Relaxed structures from a DFT study of Si2H6 adsorbed on Mo(111)

They can include metastable forms and reference structures, such as a clean host or a free molecule. Learned potentials proposed many of the starting structures, and made any amorphous part.

A slab (H6Mo84Si2), relaxed in rev-vdW-DF2 with the first 42 atoms held:
92
Lattice="11.7814 0 0 -5.8907 10.203 0 0 0 27.5" pbc="T T F"
Mo 9.257 0.486 6
Mo 1.683 1.943 6
Mo 5.891 3.401 6
Mo -1.683 4.859 6
Mo 2.525 6.316 6
Mo 6.732 7.774 6
Mo -0.841 9.231 6
Mo 6.732 0.972 6.909
Mo -0.841 2.429 6.909
Mo 3.366 3.887 6.909
Mo 7.574 5.344 6.909
Mo 0 6.802 6.909
Mo 4.208 8.26 6.909
Mo -3.366 9.717 6.909
Mo 0 0 7.818
Mo 4.208 1.458 7.818
Mo 8.415 2.915 7.818
Mo 0.842 4.373 7.818
Mo 5.049 5.83 7.818
Mo -2.525 7.288 7.818
Mo 1.683 8.745 7.818
Mo 9.257 0.486 8.727
Mo 1.683 1.943 8.727
Mo 5.891 3.401 8.727
Mo -1.683 4.859 8.727
Mo 2.525 6.316 8.727
Mo 6.732 7.774 8.727
Mo -0.841 9.231 8.727
Mo 6.732 0.972 9.636
Mo -0.841 2.429 9.636
Mo 3.366 3.887 9.636
Mo 7.574 5.344 9.636
Mo 0 6.802 9.636
Mo 4.208 8.26 9.636
Mo -3.366 9.717 9.636
Mo 0 0 10.545
Mo 4.208 1.458 10.545
Mo 8.415 2.915 10.545
Mo 0.842 4.373 10.545
Mo 5.049 5.83 10.545
Mo -2.525 7.288 10.545
Mo 1.683 8.745 10.545
Mo 9.259 0.488 11.468
Mo 1.686 1.935 11.463
Mo 5.889 3.403 11.47
Mo -1.685 4.854 11.463
Mo 2.528 6.317 11.464
Mo 6.725 7.776 11.461
Mo -0.84 9.236 11.464
Mo 6.73 0.965 12.399
Mo -0.835 2.427 12.396
Mo 3.356 3.881 12.397
Mo 7.572 5.345 12.394
Mo 0.005 6.805 12.363
Mo 4.199 8.255 12.397
Mo -3.367 9.704 12.393
Mo 0.834 4.378 13.245
Mo -2.519 7.281 13.245
Mo 4.198 1.454 13.297
Mo 8.407 2.915 13.3
Mo 5.044 5.827 13.298
Mo 1.666 8.732 13.263
Mo 5.884 10.2 13.295
Mo -1.691 4.856 14.236
Mo 2.51 6.318 14.241
Mo -0.842 9.219 14.241
Mo 9.23 0.462 14.271
Mo 1.673 1.939 14.283
Mo 5.876 3.411 14.286
Mo 6.744 7.771 14.268
Mo 6.721 0.965 15.024
Mo -0.843 2.443 15.019
Mo 3.33 3.89 15.031
Mo 7.59 5.36 15.031
Mo -0.016 6.785 15.024
Mo 4.195 8.254 15.022
Mo -3.361 9.68 15.027
Mo 4.186 1.462 15.74
Mo 8.401 2.903 15.745
Mo 5.056 5.833 15.742
Mo 5.881 10.201 15.739
Mo 0.858 4.307 15.828
Mo -2.588 7.298 15.836
Mo 1.7 8.778 15.841
Si -0.645 6.054 17.435
H 2.227 7.595 17.41
H 0.456 9.121 17.41
H 0.738 4.939 17.562
H -1.984 7.201 17.586
Si 0.821 7.754 18.114
H -1.306 5.245 18.506
H 1.186 8.181 19.507

A slab (H6Mo84Si2), relaxed in rev-vdW-DF2 with the first 42 atoms held:
92
Lattice="11.7814 0 0 -5.8907 10.203 0 0 0 27.5" pbc="T T F"
Mo 9.257 0.486 6
Mo 1.683 1.943 6
Mo 5.891 3.401 6
Mo -1.683 4.859 6
Mo 2.525 6.316 6
Mo 6.732 7.774 6
Mo -0.841 9.231 6
Mo 6.732 0.972 6.909
Mo -0.841 2.429 6.909
Mo 3.366 3.887 6.909
Mo 7.574 5.344 6.909
Mo 0 6.802 6.909
Mo 4.208 8.26 6.909
Mo -3.366 9.717 6.909
Mo 0 0 7.818
Mo 4.208 1.458 7.818
Mo 8.415 2.915 7.818
Mo 0.842 4.373 7.818
Mo 5.049 5.83 7.818
Mo -2.525 7.288 7.818
Mo 1.683 8.745 7.818
Mo 9.257 0.486 8.727
Mo 1.683 1.943 8.727
Mo 5.891 3.401 8.727
Mo -1.683 4.859 8.727
Mo 2.525 6.316 8.727
Mo 6.732 7.774 8.727
Mo -0.841 9.231 8.727
Mo 6.732 0.972 9.636
Mo -0.841 2.429 9.636
Mo 3.366 3.887 9.636
Mo 7.574 5.344 9.636
Mo 0 6.802 9.636
Mo 4.208 8.26 9.636
Mo -3.366 9.717 9.636
Mo 0 0 10.545
Mo 4.208 1.458 10.545
Mo 8.415 2.915 10.545
Mo 0.842 4.373 10.545
Mo 5.049 5.83 10.545
Mo -2.525 7.288 10.545
Mo 1.683 8.745 10.545
Mo 9.258 0.493 11.466
Mo 1.681 1.944 11.469
Mo 5.896 3.4 11.467
Mo -1.682 4.853 11.472
Mo 2.528 6.316 11.461
Mo 6.731 7.774 11.469
Mo -0.851 9.228 11.463
Mo 6.724 0.968 12.333
Mo -0.848 2.424 12.38
Mo 3.364 3.881 12.384
Mo 7.575 5.34 12.368
Mo 0.002 6.796 12.383
Mo 4.211 8.258 12.383
Mo -3.374 9.713 12.398
Mo 11.765 0.022 13.311
Mo 4.213 1.442 13.304
Mo 8.428 2.898 13.329
Mo 0.835 4.359 13.306
Mo 5.064 5.835 13.306
Mo -2.539 7.275 13.308
Mo 1.674 8.756 13.279
Mo 9.246 0.464 14.166
Mo 1.678 1.913 14.248
Mo 5.884 3.408 14.216
Mo -1.709 4.853 14.25
Mo 2.532 6.337 14.232
Mo -0.838 9.207 14.235
Mo 6.732 7.769 14.263
Mo 6.701 0.953 15.037
Mo 3.366 3.872 14.998
Mo 0.011 6.792 15.009
Mo 4.188 8.249 15.042
Mo -3.356 9.703 15.031
Mo 7.577 5.32 15.087
Mo -0.832 2.458 15.194
Mo 4.186 1.448 15.766
Mo 8.349 2.877 15.844
Mo 0.881 4.413 15.762
Mo 4.992 5.819 15.762
Mo -2.507 7.306 15.763
Mo 1.69 8.656 15.828
Mo 5.861 10.104 15.826
H -0.1 3.134 16.75
H 7.644 4.45 16.755
Si 10.036 1.381 17.323
H 4.623 10.023 17.31
Si 7.681 0.715 17.368
H 2.177 9.349 17.549
H 7.081 0.885 18.737
H 10.488 1.766 18.705
